Relaxed surfaces of LiEr3Ir2 (P-3m1)

Miller indices refer to the conventional cell with roughly a = 4.8 Å, c = 12.0 Å. A slab's termination, or an adsorbate's site, needn't be the most stable one. Unless it was free, the lattice is the bulk crystal's, which may come from another functional.

A (0001) slab (24 Er, 16 Ir and 8 Li atoms), relaxed in RPBE with the first 34 atoms held:
48
Lattice="4.8635 8.4237 0 -4.8635 8.4237 0 0 0 27.3945" pbc="T T F"
Li 0 5.709 6.404
Li 0 14.133 6.404
Er 0 0.135 7.531
Er 0 8.559 7.531
Er -2.432 12.522 7.56
Er 2.432 12.522 7.56
Ir -2.432 6.994 8.368
Ir 2.432 6.994 8.368
Ir 0 2.829 8.488
Ir 0 11.253 8.488
Er 0 5.616 9.437
Er -2.432 9.828 9.437
Er 2.432 9.828 9.437
Er 0 14.04 9.437
Ir 0 0 10.375
Ir -2.432 4.212 10.375
Ir 2.432 4.212 10.375
Ir 0 8.424 10.375
Er 0 2.808 11.313
Er -2.432 7.02 11.313
Er 2.432 7.02 11.313
Er 0 11.232 11.313
Ir 0 5.616 12.465
Ir -2.432 9.828 12.465
Ir 2.432 9.828 12.465
Ir 0 14.04 12.465
Er 0 0 13.31
Er -2.432 4.212 13.31
Er 2.432 4.212 13.31
Er 0 8.424 13.31
Li 0 2.808 14.359
Li -2.432 7.02 14.359
Li 2.432 7.02 14.359
Li 0 11.232 14.359
Er 0 5.678 15.285
Er 0 14.044 15.437
Er -2.468 9.792 15.522
Er 2.468 9.792 15.522
Ir -2.435 4.218 16.235
Ir 2.435 4.218 16.235
Ir 0 8.39 16.312
Ir 0 16.822 16.478
Er 0 3.276 17.408
Er -2.343 6.802 17.426
Er 2.343 6.802 17.426
Er 0 11.226 17.464
Li -3.246 9.464 18.68
Li 3.246 9.464 18.68

A (01-11) slab (24 Er, 16 Ir and 8 Li atoms), relaxed in RPBE:
48
Lattice="9.7269 0 0 -2.4317 12.8258 0 0 0 23.2366" pbc="T T F"
Li 2.437 4.731 7.895
Li 7.289 4.712 7.909
Er -0.031 7.192 8.091
Er 4.893 7.189 8.086
Ir 7.295 12.608 8.09
Er 2.434 9.665 8.577
Er 7.291 9.851 8.551
Er -0.017 12.277 9.184
Er 4.879 12.28 9.182
Ir 4.861 4.74 9.4
Ir 0.004 4.753 9.388
Ir 2.431 7.071 9.526
Ir 7.294 7.107 9.552
Er -0.001 1.93 9.88
Er 4.865 1.995 9.972
Ir 0.02 9.469 10.076
Ir 4.841 9.483 10.079
Er 2.425 4.302 10.766
Er 7.302 4.32 10.767
Li 2.432 11.807 10.827
Li 7.294 11.91 10.77
Er -0.001 6.665 11.39
Er 4.865 6.691 11.374
Ir 2.487 1.381 11.615
Ir 7.24 1.385 11.621
Er 7.296 8.927 11.847
Er 2.43 8.901 11.863
Li 4.864 3.785 12.409
Li 0.001 3.682 12.467
Er -0.007 11.272 12.469
Er 4.87 11.291 12.47
Ir 2.455 6.109 13.158
Ir 7.275 6.123 13.16
Er 4.862 0.771 13.265
Er 0.001 0.836 13.356
Ir 0.001 8.485 13.684
Ir 4.864 8.521 13.71
Ir 7.292 10.839 13.848
Ir 2.434 10.852 13.836
Er 2.416 3.312 14.054
Er 7.312 3.315 14.053
Er 0.004 5.741 14.686
Er 4.861 5.927 14.66
Ir 0 2.984 15.147
Er 7.326 8.4 15.145
Er 2.403 8.403 15.15
Li 0.006 10.88 15.328
Li 4.858 10.861 15.342

A (01-11) slab with H added as an adsorbate (24 Er, 1 H, 16 Ir and 8 Li atoms), relaxed in RPBE with the first 27 atoms held:
49
Lattice="9.7269 0 0 -2.4317 12.8258 0 0 0 23.2366" pbc="T T F"
Li 2.437 4.731 6.645
Li 7.289 4.712 6.659
Er -0.031 7.192 6.841
Er 4.893 7.189 6.836
Ir 7.295 12.608 6.84
Er 2.434 9.665 7.327
Er 7.291 9.851 7.301
Er -0.017 12.277 7.934
Er 4.879 12.28 7.932
Ir 0.004 4.753 8.138
Ir 4.861 4.74 8.15
Ir 2.431 7.071 8.276
Ir 7.294 7.107 8.302
Er -0.001 1.93 8.63
Er 4.865 1.995 8.722
Ir 0.02 9.469 8.826
Ir 4.841 9.483 8.829
Er 2.425 4.302 9.516
Er 7.302 4.32 9.517
Li 7.294 11.91 9.52
Li 2.432 11.807 9.577
Er -0.001 6.665 10.14
Er 4.865 6.691 10.124
Ir 2.487 1.381 10.365
Ir 7.24 1.385 10.371
Er 2.43 8.901 10.613
Er 7.296 8.927 10.597
Li -0.002 3.673 11.199
Li 4.863 3.78 11.19
Er -0.009 11.265 11.223
Er 4.869 11.29 11.221
Ir 2.461 6.088 11.908
Ir 7.266 6.102 11.913
Er 4.861 0.788 11.992
Er -0.002 0.823 12.109
Ir -0.005 8.472 12.432
Ir 4.862 8.51 12.463
Ir 7.291 10.83 12.603
Ir 2.432 10.863 12.582
Er 2.408 3.293 12.777
Er 7.313 3.298 12.776
H 4.86 3.038 13.114
Er 0.003 5.722 13.435
Er 4.856 5.949 13.41
Ir -0.003 2.967 13.894
Er 2.39 8.401 13.897
Er 7.33 8.393 13.901
Li 0.006 10.875 14.075
Li 4.851 10.858 14.086

A (01-11) slab with H added as an adsorbate (24 Er, 1 H, 16 Ir and 8 Li atoms), relaxed in RPBE with the first 27 atoms held:
49
Lattice="9.7269 0 0 -2.4317 12.8258 0 0 0 23.2366" pbc="T T F"
Li 2.437 4.731 6.645
Li 7.289 4.712 6.659
Er -0.031 7.192 6.841
Er 4.893 7.189 6.836
Ir 7.295 12.608 6.84
Er 2.434 9.665 7.327
Er 7.291 9.851 7.301
Er -0.017 12.277 7.934
Er 4.879 12.28 7.932
Ir 0.004 4.753 8.138
Ir 4.861 4.74 8.15
Ir 2.431 7.071 8.276
Ir 7.294 7.107 8.302
Er -0.001 1.93 8.63
Er 4.865 1.995 8.722
Ir 0.02 9.469 8.826
Ir 4.841 9.483 8.829
Er 2.425 4.302 9.516
Er 7.302 4.32 9.517
Li 7.294 11.91 9.52
Li 2.432 11.807 9.577
Er -0.001 6.665 10.14
Er 4.865 6.691 10.124
Ir 2.487 1.381 10.365
Ir 7.24 1.385 10.371
Er 2.43 8.901 10.613
Er 7.296 8.927 10.597
Li 0.001 3.679 11.214
Li 4.861 3.795 11.153
Er 0.004 11.265 11.223
Er 4.853 11.282 11.222
Ir 2.457 6.089 11.897
Ir 7.275 6.121 11.908
Er 4.859 0.758 11.987
Er -0.004 0.826 12.102
Ir -0.011 8.476 12.421
Ir 4.876 8.514 12.448
Ir 7.291 10.823 12.608
Ir 2.424 10.904 12.662
Er 2.415 3.305 12.805
Er 7.31 3.309 12.798
Er 0.002 5.732 13.438
Er 4.862 5.928 13.416
Ir -0.004 2.973 13.893
Er 2.397 8.371 13.877
Er 7.328 8.385 13.897
Li 0.088 10.849 14.097
Li 4.789 10.823 14.103
H 2.383 10.707 14.388

A (01-11) slab with H added as an adsorbate (24 Er, 1 H, 16 Ir and 8 Li atoms), relaxed in RPBE with the first 27 atoms held:
49
Lattice="9.7269 0 0 -2.4317 12.8258 0 0 0 23.2366" pbc="T T F"
Li 2.437 4.731 6.645
Li 7.289 4.712 6.659
Er -0.031 7.192 6.841
Er 4.893 7.189 6.836
Ir 7.295 12.608 6.84
Er 2.434 9.665 7.327
Er 7.291 9.851 7.301
Er -0.017 12.277 7.934
Er 4.879 12.28 7.932
Ir 0.004 4.753 8.138
Ir 4.861 4.74 8.15
Ir 2.431 7.071 8.276
Ir 7.294 7.107 8.302
Er -0.001 1.93 8.63
Er 4.865 1.995 8.722
Ir 0.02 9.469 8.826
Ir 4.841 9.483 8.829
Er 2.425 4.302 9.516
Er 7.302 4.32 9.517
Li 7.294 11.91 9.52
Li 2.432 11.807 9.577
Er -0.001 6.665 10.14
Er 4.865 6.691 10.124
Ir 2.487 1.381 10.365
Ir 7.24 1.385 10.371
Er 2.43 8.901 10.613
Er 7.296 8.927 10.597
Li 0.002 3.705 11.209
Li 4.865 3.783 11.151
Er 0.015 11.284 11.229
Er 4.888 11.275 11.26
Ir 2.42 6.128 11.906
Ir 7.259 6.105 11.906
Er 4.867 0.778 12
Er 0.039 0.864 12.089
Ir -0.079 8.543 12.421
Ir 4.852 8.483 12.454
Ir 2.449 10.854 12.582
Ir 7.365 10.757 12.73
Er 2.423 3.32 12.802
Er 7.309 3.301 12.794
H 6.226 11.911 13.229
Er -0.012 5.73 13.428
Er 4.828 5.898 13.411
Ir 0.006 2.976 13.881
Er 7.301 8.301 13.929
Er 2.361 8.386 13.877
Li 4.834 10.69 14.133
Li 0.03 10.872 14.106

A (01-11) slab with H added as an adsorbate (24 Er, 1 H, 16 Ir and 8 Li atoms), relaxed in RPBE with the first 27 atoms held:
49
Lattice="9.7269 0 0 -2.4317 12.8258 0 0 0 23.2366" pbc="T T F"
Li 2.437 4.731 6.645
Li 7.289 4.712 6.659
Er -0.031 7.192 6.841
Er 4.893 7.189 6.836
Ir 7.295 12.608 6.84
Er 2.434 9.665 7.327
Er 7.291 9.851 7.301
Er -0.017 12.277 7.934
Er 4.879 12.28 7.932
Ir 0.004 4.753 8.138
Ir 4.861 4.74 8.15
Ir 2.431 7.071 8.276
Ir 7.294 7.107 8.302
Er -0.001 1.93 8.63
Er 4.865 1.995 8.722
Ir 0.02 9.469 8.826
Ir 4.841 9.483 8.829
Er 2.425 4.302 9.516
Er 7.302 4.32 9.517
Li 7.294 11.91 9.52
Li 2.432 11.807 9.577
Er -0.001 6.665 10.14
Er 4.865 6.691 10.124
Ir 2.487 1.381 10.365
Ir 7.24 1.385 10.371
Er 2.43 8.901 10.613
Er 7.296 8.927 10.597
Li -0.001 3.699 11.131
Li 4.865 3.79 11.158
Er -0.013 11.275 11.217
Er 4.874 11.294 11.219
Ir 2.46 6.126 11.906
Ir 7.268 6.141 11.91
Er 4.859 0.766 12.013
Er -0.005 0.848 12.115
Ir -0.004 8.494 12.429
Ir 4.86 8.532 12.467
Ir 2.431 10.846 12.579
Ir 7.292 10.824 12.607
Er 2.403 3.313 12.819
Er 7.319 3.316 12.82
Er 0.004 5.72 13.433
Er 4.859 5.942 13.41
Ir -0.003 2.992 13.896
Er 2.391 8.399 13.898
Er 7.329 8.391 13.893
Li 0.007 10.903 14.077
Li 4.85 10.881 14.094
H -0.001 2.611 15.501

A (01-11) slab with OH added as an adsorbate (24 Er, 1 H, 16 Ir, 8 Li and 1 O atoms), relaxed in RPBE with the first 27 atoms held:
50
Lattice="9.7269 0 0 -2.4317 12.8258 0 0 0 23.2366" pbc="T T F"
Li 2.437 4.731 6.645
Li 7.289 4.712 6.659
Er -0.031 7.192 6.841
Er 4.893 7.189 6.836
Ir 7.295 12.608 6.84
Er 2.434 9.665 7.327
Er 7.291 9.851 7.301
Er -0.017 12.277 7.934
Er 4.879 12.28 7.932
Ir 0.004 4.753 8.138
Ir 4.861 4.74 8.15
Ir 2.431 7.071 8.276
Ir 7.294 7.107 8.302
Er -0.001 1.93 8.63
Er 4.865 1.995 8.722
Ir 0.02 9.469 8.826
Ir 4.841 9.483 8.829
Er 2.425 4.302 9.516
Er 7.302 4.32 9.517
Li 7.294 11.91 9.52
Li 2.432 11.807 9.577
Er -0.001 6.665 10.14
Er 4.865 6.691 10.124
Ir 2.487 1.381 10.365
Ir 7.24 1.385 10.371
Er 2.43 8.901 10.613
Er 7.296 8.927 10.597
Li 4.864 3.859 11.065
Li -0.003 3.67 11.208
Er -0.009 11.262 11.224
Er 4.87 11.3 11.219
Ir 2.467 6.073 11.913
Ir 7.259 6.085 11.918
Er 4.858 0.773 12.021
Er 0 0.827 12.098
Ir -0.002 8.462 12.431
Ir 4.858 8.538 12.461
Ir 7.289 10.835 12.599
Ir 2.434 10.854 12.589
Er 2.438 3.271 12.791
Er 7.284 3.271 12.789
Er 0 5.702 13.438
Er 4.859 6.012 13.422
O 4.857 2.692 13.464
Ir -0.003 2.955 13.886
Er 2.376 8.393 13.901
Er 7.343 8.399 13.899
Li 4.854 10.841 14.087
Li 0.004 10.856 14.072
H 4.857 2.505 14.425

A (0001) slab with H added as an adsorbate (24 Er, 1 H, 16 Ir and 8 Li atoms), relaxed in r2SCAN with the first 34 atoms held:
49
Lattice="4.7846 8.2872 0 -4.7846 8.2872 0 0 0 27.2262" pbc="T T F"
Li 0 5.617 6.386
Li 0 13.904 6.386
Er 0 0.137 7.502
Er 0 8.424 7.502
Er -2.392 12.315 7.538
Er 2.392 12.315 7.538
Ir -2.392 6.881 8.342
Ir 2.392 6.881 8.342
Ir 0 2.784 8.459
Ir 0 11.071 8.459
Er 0 5.525 9.388
Er -2.392 9.668 9.388
Er 2.392 9.668 9.388
Er 0 13.812 9.388
Ir 0 0 10.316
Ir -2.392 4.144 10.316
Ir 2.392 4.144 10.316
Ir 0 8.287 10.316
Er 0 2.762 11.245
Er -2.392 6.906 11.245
Er 2.392 6.906 11.245
Er 0 11.05 11.245
Ir 0 5.525 12.368
Ir -2.392 9.668 12.368
Ir 2.392 9.668 12.368
Ir 0 13.812 12.368
Er 0 0 13.212
Er -2.392 4.144 13.212
Er 2.392 4.144 13.212
Er 0 8.287 13.212
Li 0 2.762 14.242
Li -2.392 6.906 14.242
Li 2.392 6.906 14.242
Li 0 11.05 14.242
Er 0 13.848 15.215
Er 0 5.549 15.271
Er -2.384 9.638 15.348
Er 2.384 9.638 15.348
Ir -2.388 4.143 16.105
Ir 2.388 4.143 16.105
Ir 0 16.553 16.247
Ir 0 8.315 16.31
Er 0 2.906 17.243
Er 0 11.243 17.218
Er -2.451 6.694 17.284
Er 2.451 6.694 17.284
H 0 6.921 17.298
Li -2.361 9.544 18.424
Li 2.361 9.544 18.424

A (0001) slab with H added as an adsorbate (24 Er, 1 H, 16 Ir and 8 Li atoms), relaxed in r2SCAN with the first 34 atoms held:
49
Lattice="4.7846 8.2872 0 -4.7846 8.2872 0 0 0 27.2262" pbc="T T F"
Li 0 5.617 6.386
Li 0 13.904 6.386
Er 0 0.137 7.502
Er 0 8.424 7.502
Er -2.392 12.315 7.538
Er 2.392 12.315 7.538
Ir -2.392 6.881 8.342
Ir 2.392 6.881 8.342
Ir 0 2.784 8.459
Ir 0 11.071 8.459
Er 0 5.525 9.388
Er -2.392 9.668 9.388
Er 2.392 9.668 9.388
Er 0 13.812 9.388
Ir 0 0 10.316
Ir -2.392 4.144 10.316
Ir 2.392 4.144 10.316
Ir 0 8.287 10.316
Er 0 2.762 11.245
Er -2.392 6.906 11.245
Er 2.392 6.906 11.245
Er 0 11.05 11.245
Ir 0 5.525 12.368
Ir -2.392 9.668 12.368
Ir 2.392 9.668 12.368
Ir 0 13.812 12.368
Er 0 0 13.212
Er -2.392 4.144 13.212
Er 2.392 4.144 13.212
Er 0 8.287 13.212
Li 0 2.762 14.242
Li -2.392 6.906 14.242
Li 2.392 6.906 14.242
Li 0 11.05 14.242
Er -0.003 13.826 15.21
Er -0.021 5.561 15.289
Er 2.391 9.665 15.35
Er -2.361 9.627 15.36
Ir -2.388 12.429 16.063
Ir -2.373 4.125 16.155
Ir 4.75 8.271 16.221
Ir 0.008 8.282 16.265
Er 2.466 6.754 17.245
Er 0.148 2.927 17.288
Er -2.508 6.726 17.279
H -3.695 8.955 17.312
Er -0.06 11.245 17.276
Li 2.474 9.71 18.362
Li -0.09 8.287 18.806

A (0001) slab with S added as an adsorbate (24 Er, 16 Ir, 8 Li and 1 S atoms), relaxed in r2SCAN with the first 34 atoms held:
49
Lattice="4.7846 8.2872 0 -4.7846 8.2872 0 0 0 27.2262" pbc="T T F"
Li 0 5.617 6.386
Li 0 13.904 6.386
Er 0 0.137 7.502
Er 0 8.424 7.502
Er -2.392 12.315 7.538
Er 2.392 12.315 7.538
Ir -2.392 6.881 8.342
Ir 2.392 6.881 8.342
Ir 0 2.784 8.459
Ir 0 11.071 8.459
Er 0 5.525 9.388
Er -2.392 9.668 9.388
Er 2.392 9.668 9.388
Er 0 13.812 9.388
Ir 0 0 10.316
Ir -2.392 4.144 10.316
Ir 2.392 4.144 10.316
Ir 0 8.287 10.316
Er 0 2.762 11.245
Er -2.392 6.906 11.245
Er 2.392 6.906 11.245
Er 0 11.05 11.245
Ir 0 5.525 12.368
Ir -2.392 9.668 12.368
Ir 2.392 9.668 12.368
Ir 0 13.812 12.368
Er 0 0 13.212
Er -2.392 4.144 13.212
Er 2.392 4.144 13.212
Er 0 8.287 13.212
Li 0 2.762 14.242
Li -2.392 6.906 14.242
Li 2.392 6.906 14.242
Li 0 11.05 14.242
Er -0.015 5.564 15.227
Er 0.015 13.852 15.227
Er -2.392 9.61 15.33
Er 2.392 9.634 15.4
Ir 2.392 4.182 16.041
Ir -2.392 4.147 16.136
Ir -0.001 8.283 16.269
Ir 0.001 16.57 16.269
Er 0.052 2.953 17.328
Er 2.392 6.645 17.332
Er -2.392 6.745 17.263
Er -0.052 11.24 17.328
Li 2.392 9.525 18.449
S -2.392 11.902 18.623
Li -2.392 9.559 18.698

A (0001) slab with S added as an adsorbate (24 Er, 16 Ir, 8 Li and 1 S atoms), relaxed in r2SCAN with the first 34 atoms held:
49
Lattice="4.7846 8.2872 0 -4.7846 8.2872 0 0 0 27.2262" pbc="T T F"
Li 0 5.617 6.386
Li 0 13.904 6.386
Er 0 0.137 7.502
Er 0 8.424 7.502
Er -2.392 12.315 7.538
Er 2.392 12.315 7.538
Ir -2.392 6.881 8.342
Ir 2.392 6.881 8.342
Ir 0 2.784 8.459
Ir 0 11.071 8.459
Er 0 5.525 9.388
Er -2.392 9.668 9.388
Er 2.392 9.668 9.388
Er 0 13.812 9.388
Ir 0 0 10.316
Ir -2.392 4.144 10.316
Ir 2.392 4.144 10.316
Ir 0 8.287 10.316
Er 0 2.762 11.245
Er -2.392 6.906 11.245
Er 2.392 6.906 11.245
Er 0 11.05 11.245
Ir 0 5.525 12.368
Ir -2.392 9.668 12.368
Ir 2.392 9.668 12.368
Ir 0 13.812 12.368
Er 0 0 13.212
Er -2.392 4.144 13.212
Er 2.392 4.144 13.212
Er 0 8.287 13.212
Li 0 2.762 14.242
Li -2.392 6.906 14.242
Li 2.392 6.906 14.242
Li 0 11.05 14.242
Er 0 5.531 15.225
Er -2.4 9.647 15.336
Er 2.398 9.646 15.336
Er 0.001 13.866 15.263
Ir 2.389 4.149 16.137
Ir -2.392 4.151 16.137
Ir 0.003 8.239 16.173
Ir 0 16.567 16.251
Er -0.007 2.88 17.25
Er -2.344 6.737 17.299
Er 2.35 6.732 17.295
Er -0.005 11.307 17.333
Li -2.281 9.62 18.636
Li 2.246 9.608 18.635
S -0.023 8.961 18.683

A (0001) slab with S added as an adsorbate (24 Er, 16 Ir, 8 Li and 1 S atoms), relaxed in r2SCAN with the first 34 atoms held:
49
Lattice="4.7846 8.2872 0 -4.7846 8.2872 0 0 0 27.2262" pbc="T T F"
Li -2.392 9.556 6.315
Li 2.392 9.556 6.315
Er 0 2.911 7.479
Er -2.392 6.738 7.459
Er 2.392 6.738 7.459
Er 0 11.198 7.479
Ir 0 0.01 8.486
Ir 0 8.297 8.486
Ir -2.392 12.415 8.596
Ir 2.392 12.415 8.596
Er 0 5.525 9.427
Er -2.392 9.668 9.427
Er 2.392 9.668 9.427
Er 0 13.812 9.427
Li 0 2.762 10.484
Li -2.392 6.906 10.484
Li 2.392 6.906 10.484
Li 0 11.05 10.484
Er 0 0 11.514
Er -2.392 4.144 11.514
Er 2.392 4.144 11.514
Er 0 8.287 11.514
Ir 0 5.525 12.358
Ir -2.392 9.668 12.358
Ir 2.392 9.668 12.358
Ir 0 13.812 12.358
Er 0 2.762 13.482
Er -2.392 6.906 13.482
Er 2.392 6.906 13.482
Er 0 11.05 13.482
Ir 0 0 14.41
Ir -2.392 4.144 14.41
Ir 2.392 4.144 14.41
Ir 0 8.287 14.41
Er -2.363 9.64 15.279
Er 2.392 9.67 15.333
Er -0.01 5.549 15.377
Er 0.006 13.83 15.383
Ir -0.039 2.826 16.252
Ir -0.054 11.035 16.269
Ir -2.306 6.888 16.385
Ir 2.736 7.095 16.377
Er -4.615 8.516 17.225
Er -2.501 12.203 17.239
Er 2.243 12.313 17.191
Er 0 8.407 17.282
S 1.672 6.329 18.42
Li -0.468 5.588 18.498
Li -0.694 14.203 18.495

A (0001) slab (24 Er, 16 Ir and 8 Li atoms), relaxed in r2SCAN with the first 34 atoms held:
48
Lattice="4.7846 8.2872 0 -4.7846 8.2872 0 0 0 27.2262" pbc="T T F"
Li -2.392 9.556 6.315
Li 2.392 9.556 6.315
Er 0 2.911 7.479
Er -2.392 6.738 7.459
Er 2.392 6.738 7.459
Er 0 11.198 7.479
Ir 0 0.01 8.486
Ir 0 8.297 8.486
Ir -2.392 12.415 8.596
Ir 2.392 12.415 8.596
Er 0 5.525 9.427
Er -2.392 9.668 9.427
Er 2.392 9.668 9.427
Er 0 13.812 9.427
Li 0 2.762 10.484
Li -2.392 6.906 10.484
Li 2.392 6.906 10.484
Li 0 11.05 10.484
Er 0 0 11.514
Er -2.392 4.144 11.514
Er 2.392 4.144 11.514
Er 0 8.287 11.514
Ir 0 5.525 12.358
Ir -2.392 9.668 12.358
Ir 2.392 9.668 12.358
Ir 0 13.812 12.358
Er 0 2.762 13.482
Er -2.392 6.906 13.482
Er 2.392 6.906 13.482
Er 0 11.05 13.482
Ir 0 0 14.41
Ir -2.392 4.144 14.41
Ir 2.392 4.144 14.41
Ir 0 8.287 14.41
Er -2.393 9.636 15.331
Er 2.391 9.634 15.331
Er -0.002 5.557 15.371
Er -0.001 13.844 15.371
Ir -0.004 2.779 16.26
Ir -0.003 11.066 16.26
Ir -2.394 6.886 16.398
Ir 2.39 6.885 16.397
Er 0.001 0.153 17.238
Er -0.001 8.438 17.239
Er -2.399 12.302 17.181
Er 2.387 12.299 17.179
Li -0.013 5.618 18.364
Li -0.006 13.905 18.36

A (0001) slab with CO added as an adsorbate (1 C, 24 Er, 16 Ir, 8 Li and 1 O atoms), relaxed in r2SCAN with the first 34 atoms held:
50
Lattice="4.7846 8.2872 0 -4.7846 8.2872 0 0 0 27.2262" pbc="T T F"
Li 0 5.617 6.386
Li 0 13.904 6.386
Er 0 0.137 7.502
Er 0 8.424 7.502
Er -2.392 12.315 7.538
Er 2.392 12.315 7.538
Ir -2.392 6.881 8.342
Ir 2.392 6.881 8.342
Ir 0 2.784 8.459
Ir 0 11.071 8.459
Er 0 5.525 9.388
Er -2.392 9.668 9.388
Er 2.392 9.668 9.388
Er 0 13.812 9.388
Ir 0 0 10.316
Ir -2.392 4.144 10.316
Ir 2.392 4.144 10.316
Ir 0 8.287 10.316
Er 0 2.762 11.245
Er -2.392 6.906 11.245
Er 2.392 6.906 11.245
Er 0 11.05 11.245
Ir 0 5.525 12.368
Ir -2.392 9.668 12.368
Ir 2.392 9.668 12.368
Ir 0 13.812 12.368
Er 0 0 13.212
Er -2.392 4.144 13.212
Er 2.392 4.144 13.212
Er 0 8.287 13.212
Li 0 2.762 14.242
Li -2.392 6.906 14.242
Li 2.392 6.906 14.242
Li 0 11.05 14.242
Er 0.04 5.54 15.217
Er -2.421 9.634 15.34
Er -0.004 13.839 15.311
Er 2.359 9.677 15.368
Ir 2.354 4.154 16.104
Ir 2.354 12.423 16.124
Ir 0.003 8.292 16.154
Ir -4.72 8.259 16.296
Er -2.238 6.72 17.213
Er -0.117 3.002 17.306
Er -0.19 11.132 17.261
Er 2.33 6.871 17.418
C 4.043 8.999 17.959
Li -3.405 9.194 18.652
O 3.236 8.262 18.805
Li 2.278 9.816 18.811

A (0001) slab with CO added as an adsorbate (1 C, 24 Er, 16 Ir, 8 Li and 1 O atoms), relaxed in r2SCAN with the first 34 atoms held:
50
Lattice="4.7846 8.2872 0 -4.7846 8.2872 0 0 0 27.2262" pbc="T T F"
Li 0 5.617 6.386
Li 0 13.904 6.386
Er 0 0.137 7.502
Er 0 8.424 7.502
Er -2.392 12.315 7.538
Er 2.392 12.315 7.538
Ir -2.392 6.881 8.342
Ir 2.392 6.881 8.342
Ir 0 2.784 8.459
Ir 0 11.071 8.459
Er 0 5.525 9.388
Er -2.392 9.668 9.388
Er 2.392 9.668 9.388
Er 0 13.812 9.388
Ir 0 0 10.316
Ir -2.392 4.144 10.316
Ir 2.392 4.144 10.316
Ir 0 8.287 10.316
Er 0 2.762 11.245
Er -2.392 6.906 11.245
Er 2.392 6.906 11.245
Er 0 11.05 11.245
Ir 0 5.525 12.368
Ir -2.392 9.668 12.368
Ir 2.392 9.668 12.368
Ir 0 13.812 12.368
Er 0 0 13.212
Er -2.392 4.144 13.212
Er 2.392 4.144 13.212
Er 0 8.287 13.212
Li 0 2.762 14.242
Li -2.392 6.906 14.242
Li 2.392 6.906 14.242
Li 0 11.05 14.242
Er 0 5.582 15.162
Er -2.396 9.646 15.346
Er 2.396 9.646 15.346
Er 0 13.772 15.267
Ir -2.386 4.147 16.124
Ir 2.386 4.147 16.124
Ir 0 8.258 16.202
Ir 0 16.54 16.34
Er -2.327 6.703 17.255
Er 2.327 6.703 17.255
Er 0 11.107 17.284
Er 0 3.27 17.361
C 0 0.672 18.028
Li -2.761 9.673 18.555
Li 2.761 9.673 18.555
O 0 1.599 18.959

A (0001) slab with CO added as an adsorbate (1 C, 24 Er, 16 Ir, 8 Li and 1 O atoms), relaxed in r2SCAN with the first 34 atoms held:
50
Lattice="4.7846 8.2872 0 -4.7846 8.2872 0 0 0 27.2262" pbc="T T F"
Li -2.392 9.556 6.315
Li 2.392 9.556 6.315
Er 0 2.911 7.479
Er -2.392 6.738 7.459
Er 2.392 6.738 7.459
Er 0 11.198 7.479
Ir 0 0.01 8.486
Ir 0 8.297 8.486
Ir -2.392 12.415 8.596
Ir 2.392 12.415 8.596
Er 0 5.525 9.427
Er -2.392 9.668 9.427
Er 2.392 9.668 9.427
Er 0 13.812 9.427
Li 0 2.762 10.484
Li -2.392 6.906 10.484
Li 2.392 6.906 10.484
Li 0 11.05 10.484
Er 0 0 11.514
Er -2.392 4.144 11.514
Er 2.392 4.144 11.514
Er 0 8.287 11.514
Ir 0 5.525 12.358
Ir -2.392 9.668 12.358
Ir 2.392 9.668 12.358
Ir 0 13.812 12.358
Er 0 2.762 13.482
Er -2.392 6.906 13.482
Er 2.392 6.906 13.482
Er 0 11.05 13.482
Ir 0 0 14.41
Ir -2.392 4.144 14.41
Ir 2.392 4.144 14.41
Ir 0 8.287 14.41
Er 2.431 9.655 15.315
Er 0.002 5.536 15.359
Er -2.413 9.653 15.358
Er -0.012 13.845 15.394
Ir -0.029 11.073 16.241
Ir -0.019 2.782 16.3
Ir 2.404 6.887 16.366
Ir -2.236 6.99 16.434
Er 0.111 8.485 17.224
Er -2.446 12.323 17.183
Er 2.271 12.275 17.253
Er -0.056 0.105 17.383
C -3.172 6.241 17.975
Li -0.195 5.643 18.327
O -3.911 6.991 18.82
Li -0.2 13.812 18.753

A (0001) slab (24 Er, 16 Ir and 8 Li atoms), relaxed in r2SCAN with the first 34 atoms held:
48
Lattice="4.7846 8.2872 0 -4.7846 8.2872 0 0 0 27.2262" pbc="T T F"
Li 0 5.617 6.386
Li 0 13.904 6.386
Er 0 0.137 7.502
Er 0 8.424 7.502
Er -2.392 12.315 7.538
Er 2.392 12.315 7.538
Ir -2.392 6.881 8.342
Ir 2.392 6.881 8.342
Ir 0 2.784 8.459
Ir 0 11.071 8.459
Er 0 5.525 9.388
Er -2.392 9.668 9.388
Er 2.392 9.668 9.388
Er 0 13.812 9.388
Ir 0 0 10.316
Ir -2.392 4.144 10.316
Ir 2.392 4.144 10.316
Ir 0 8.287 10.316
Er 0 2.762 11.245
Er -2.392 6.906 11.245
Er 2.392 6.906 11.245
Er 0 11.05 11.245
Ir 0 5.525 12.368
Ir -2.392 9.668 12.368
Ir 2.392 9.668 12.368
Ir 0 13.812 12.368
Er 0 0 13.212
Er -2.392 4.144 13.212
Er 2.392 4.144 13.212
Er 0 8.287 13.212
Li 0 2.762 14.242
Li -2.392 6.906 14.242
Li 2.392 6.906 14.242
Li 0 11.05 14.242
Er -0.002 5.532 15.215
Er -2.413 9.624 15.337
Er 0.029 13.849 15.333
Er 2.386 9.675 15.361
Ir 2.391 4.149 16.071
Ir -2.381 4.131 16.163
Ir 0.019 8.288 16.166
Ir 4.773 8.296 16.273
Er 0.08 2.938 17.267
Er -2.213 6.798 17.275
Er 2.309 6.761 17.274
Er -0.157 11.136 17.28
Li 2.335 9.717 18.388
Li -4.666 8.274 18.801

A (0001) slab (12 Er, 8 Ir and 4 Li atoms), relaxed in r2SCAN with the first 13 atoms held:
24
Lattice="4.7846 0 0 0 8.2872 0 0 0 27.2262" pbc="T T F"
Li 2.392 1.25 6.271
Er 2.392 6.706 7.448
Er 0 2.95 7.479
Ir 0 8.286 8.463
Ir 2.392 4.136 8.613
Er 2.392 1.342 9.36
Er 0 5.565 9.48
Li 0 2.762 10.484
Li 2.392 6.906 10.484
Er 0 0 11.514
Er 2.392 4.144 11.514
Ir 2.392 1.381 12.358
Ir 0 5.525 12.358
Er 0 2.774 13.454
Er 2.392 6.893 13.512
Ir 2.392 4.139 14.432
Ir 0 0.009 14.455
Er 2.392 1.353 15.332
Er 0 5.557 15.396
Ir 0 2.782 16.257
Ir 2.392 6.887 16.424
Er 2.392 4.008 17.198
Er 0 0.168 17.262
Li 0 5.632 18.386
